Relaxed surfaces of Ti8O15 (C2/m)

Miller indices refer to the conventional cell with roughly a = 10.3 Å, b = 3.8 Å, c = 13.6 Å, beta = 104.6°. A slab's termination, or an adsorbate's site, needn't be the most stable one. Unless it was free, the lattice is the bulk crystal's, which may come from another functional.

A (001) slab (15 O and 8 Ti atoms), relaxed in r2SCAN:
23
Lattice="3.7659 0 0 -1.8829 5.0433 0 0 0 27.0863" pbc="T T F"
O 1.883 4.222 7.405
O 0 2.135 8.037
Ti 1.883 2.63 8.285
Ti 0 0.329 8.827
O 1.883 0.696 8.851
O 1.883 3.553 9.801
O 0 0.802 10.876
Ti 1.883 4.126 11.73
O 0 3.671 11.796
Ti 0 1.751 12.509
O 1.883 2.163 12.681
O 0 0 13.543
O 0 2.881 14.405
Ti 1.883 3.292 14.577
O 1.883 1.373 15.29
Ti 0 0.917 15.356
O 1.883 4.242 16.211
O 0 1.491 17.286
O 0 4.348 18.235
Ti 1.883 4.714 18.259
Ti 0 2.414 18.802
O 1.883 2.908 19.049
O 0 0.821 19.681

A (10-2) slab (60 O and 32 Ti atoms), relaxed in r2SCAN with the first 38 atoms held:
92
Lattice="3.7659 0 0 0 21.5326 0 0 0 27.5401" pbc="T T F"
O 1.883 5.224 11.511
O 1.883 19.297 11.482
Ti 0 12.173 11.589
O 1.883 12.526 11.744
Ti 0 19.561 11.855
Ti 1.883 7.104 12.043
O 0 0 12.181
O 0 7.454 12.211
O 0 14.078 12.152
Ti 1.883 14.429 12.32
Ti 0 1.972 12.508
O 1.883 9.006 12.619
Ti 0 9.36 12.774
O 1.883 2.235 12.881
O 1.883 16.309 12.852
O 0 3.955 13.134
Ti 1.883 4.381 13.293
O 0 11.241 13.326
O 0 19.209 13.704
O 1.883 6.24 13.836
O 1.883 14.208 14.214
Ti 0 21.068 14.247
O 1.883 21.495 14.406
O 0 1.681 14.659
O 0 9.141 14.688
Ti 1.883 16.089 14.766
O 0 16.443 14.921
Ti 1.883 1.945 15.032
Ti 0 11.02 15.22
O 1.883 17.995 15.329
O 1.883 3.917 15.359
O 1.883 11.371 15.388
Ti 0 18.346 15.497
Ti 1.883 5.888 15.685
O 0 12.923 15.796
Ti 1.883 13.276 15.951
O 0 20.225 16.029
O 0 6.152 16.058
O 0 11.695 7.388
O 1.883 6.509 7.879
O 1.883 13.867 7.886
Ti 0 13.343 8.074
O 0 15.506 8.248
O 0 1.394 8.324
O 0 8.696 8.295
Ti 1.883 8.188 8.533
O 1.883 3.58 8.743
Ti 1.883 15.74 8.689
O 1.883 10.215 8.88
Ti 0 10.603 8.944
Ti 0 3.085 8.971
O 1.883 17.645 9.041
O 0 5.093 9.406
Ti 1.883 5.464 9.438
Ti 1.883 19.496 9.521
O 0 19.917 9.538
O 0 12.558 9.688
O 1.883 0.051 9.922
Ti 0 0.495 9.978
O 1.883 7.409 10.154
O 1.883 15.303 10.478
O 0 2.374 10.648
O 0 10.362 10.957
Ti 1.883 17.16 11.078
O 0 17.618 11.204
O 1.883 7.831 16.336
Ti 0 8.289 16.462
O 1.883 15.087 16.583
O 1.883 1.542 16.892
O 0 10.146 17.062
O 0 18.041 17.386
Ti 1.883 3.421 17.562
O 0 3.866 17.618
O 1.883 12.892 17.852
O 1.883 5.532 18.002
Ti 0 5.953 18.019
Ti 0 19.985 18.102
O 1.883 20.357 18.134
O 0 7.804 18.499
Ti 1.883 0.831 18.569
Ti 1.883 14.847 18.596
O 0 15.234 18.66
O 0 0.337 18.797
Ti 0 9.709 18.851
Ti 0 17.261 19.007
O 1.883 2.522 19.216
O 1.883 16.753 19.245
O 1.883 9.943 19.292
Ti 1.883 12.106 19.466
O 0 11.582 19.654
O 0 18.94 19.661
O 1.883 13.754 20.152

A (201) slab (45 O and 24 Ti atoms), relaxed in r2SCAN with the first 23 atoms held:
69
Lattice="3.7659 0 0 1.8829 16.0051 0 0 0 27.0792" pbc="T T F"
O 1.883 8.398 11.624
Ti 1.883 10.569 11.651
O 3.766 6.181 11.808
O 1.883 12.447 11.774
Ti 3.766 8.059 11.932
O 3.766 10.23 11.958
O 3.766 0.233 12.402
Ti 1.883 14.332 12.413
O 3.766 14.208 12.782
Ti 3.766 2.071 13.115
O 3.766 3.997 13.099
O 1.883 1.96 13.485
Ti 3.766 5.869 13.719
O 1.883 10.188 13.695
O 3.766 7.976 13.928
Ti 3.766 10.083 14.138
O 1.883 5.763 14.162
O 1.883 13.991 14.372
Ti 3.766 13.881 14.742
O 3.766 11.954 14.757
O 3.766 1.744 15.075
Ti 1.883 1.62 15.444
O 3.766 15.718 15.455
O 3.766 15.183 7.347
O 3.766 11.229 7.356
O 1.883 12.948 7.666
Ti 3.766 13.439 7.655
O 1.883 2.769 7.848
O 1.883 8.94 7.817
Ti 1.883 10.802 7.849
Ti 1.883 0.977 8.202
O 1.883 6.189 8.445
O 3.766 0.834 8.498
Ti 1.883 4.382 8.842
O 3.766 4.32 9.191
Ti 1.883 7.827 9.205
O 3.766 13.06 9.49
O 1.883 10.8 9.715
O 3.766 7.995 9.828
Ti 1.883 12.829 9.912
O 1.883 0.735 10.073
Ti 3.766 0.587 10.495
O 1.883 14.69 10.492
O 1.883 4.394 10.767
O 3.766 2.388 11.203
Ti 3.766 4.318 11.194
O 3.766 5.722 15.838
Ti 3.766 7.872 15.867
O 3.766 9.75 16.024
O 1.883 3.521 16.15
Ti 1.883 5.382 16.169
O 1.883 7.576 16.274
Ti 3.766 11.633 16.654
O 3.766 13.529 16.699
O 1.883 11.438 17.047
O 1.883 1.308 17.421
Ti 3.766 15.432 17.383
O 1.883 15.137 17.804
O 3.766 7.551 17.935
Ti 1.883 3.307 18.037
O 1.883 5.417 18.075
Ti 1.883 7.458 18.258
O 3.766 3.229 18.489
O 3.766 11.019 18.57
Ti 1.883 10.854 18.865
O 1.883 9.049 19.235
Ti 1.883 14.236 19.474
O 3.766 14.774 19.522
O 1.883 12.502 19.839

A (114) slab (75 O and 40 Ti atoms), relaxed in r2SCAN:
115
Lattice="5.3833 0 0 -2.0361 20.4618 0 0 0 28.4097" pbc="T T F"
O 1.965 10.944 7.359
O 2.176 16.117 7.41
O -0.497 17.194 7.39
O -0.665 11.759 7.579
Ti 3.429 10.682 8.293
Ti 3.689 16.191 8.384
Ti 0.997 17.166 8.417
Ti 0.805 11.793 8.595
O 2.882 17.371 9.436
O 3.288 9.203 9.529
O 0.192 16.009 9.487
O 0.86 18.858 9.518
O 2.761 11.766 9.635
O 3.488 14.562 9.565
O 2.976 3.75 9.74
O 0.36 10.384 9.693
O 0.776 13.335 9.666
O 0.291 4.905 9.76
O -1.777 20.089 9.753
Ti 2.512 18.864 10.585
Ti 4.481 3.826 10.73
Ti -0.333 14.605 10.712
Ti -0.272 19.867 10.74
Ti 1.787 4.78 10.762
Ti 2.561 13.376 10.762
Ti -0.763 9.125 10.9
Ti 2.089 10.221 10.891
O 1.54 20.042 11.646
O 1.03 8.982 11.728
O -1.132 18.629 11.673
O 0.96 3.591 11.775
O 3.666 5.004 11.779
O 1.547 0.949 11.922
O 4.259 2.241 11.932
O 3.779 10.42 11.867
O -1.186 13.174 11.908
O 1.505 14.507 11.861
O 1.588 6.347 12.002
O 4.277 7.647 11.993
O 1.589 11.837 11.963
O -0.6 15.953 12.046
O 2.077 17.369 12.007
Ti 3.226 0.952 12.951
Ti 0.514 2.161 12.995
Ti 0.476 12.981 13.049
Ti -1.67 17.229 12.99
Ti 3.207 6.347 13.063
Ti 0.562 7.6 13.109
Ti 1.218 16.052 13.056
Ti 3.312 11.812 13.205
O 4.926 0.85 13.948
O 2.233 2.237 13.996
O -0.433 6.272 14.025
O 2.261 7.69 14.032
O 2.275 13.092 14.093
O -0.376 11.71 14.156
O 0.184 14.528 14.21
O 2.863 15.848 14.205
O 0.159 17.168 14.2
O 3.452 18.604 14.317
O 0.72 19.985 14.253
O 0.118 3.544 14.378
O 2.813 4.962 14.385
O 0.146 8.996 14.414
O 2.836 10.383 14.461
Ti 2.415 19.883 15.205
Ti 1.817 3.634 15.301
Ti 4.556 4.886 15.347
Ti 1.866 9.072 15.414
Ti 2.014 14.466 15.42
Ti -0.875 15.643 15.354
Ti -0.132 18.714 15.361
Ti -0.846 10.281 15.459
O 3.486 3.586 16.417
O 0.792 4.887 16.408
O 3.65 14.326 16.403
O 0.944 15.743 16.364
O -1.245 19.858 16.447
O 3.984 0.813 16.543
O 3.504 8.993 16.477
O 0.833 10.284 16.487
O -1.162 17.189 16.549
O 1.53 18.522 16.502
O 4.097 6.23 16.631
O 1.42 7.643 16.635
O 1.35 2.251 16.682
O 1.476 13.067 16.736
O 4.186 11.653 16.763
Ti 0.291 1.012 17.518
Ti 3.143 2.109 17.509
Ti 0.592 6.453 17.648
Ti 3.165 18.319 17.647
Ti 3.282 7.407 17.679
Ti 0.615 11.828 17.67
Ti 0.676 17.091 17.697
Ti 3.215 12.831 17.825
O 2.02 0.849 18.717
O 2.088 6.329 18.65
O -0.597 7.484 18.67
O 2.121 11.606 18.657
O -0.433 18.361 18.744
O 2.239 17.133 18.844
O 2.966 19.93 18.775
O 4.475 2.03 18.881
O -0.517 12.837 18.892
O 0.151 15.686 18.923
O 2.845 14.324 18.973
Ti -0.462 19.902 19.815
Ti -0.654 14.529 19.993
Ti 2.037 15.504 20.026
Ti 4.334 0.552 20.116
O 1.009 19.936 20.831
O 0.84 14.501 21.019
O 3.551 15.579 20.999
O 0.415 0.289 21.05
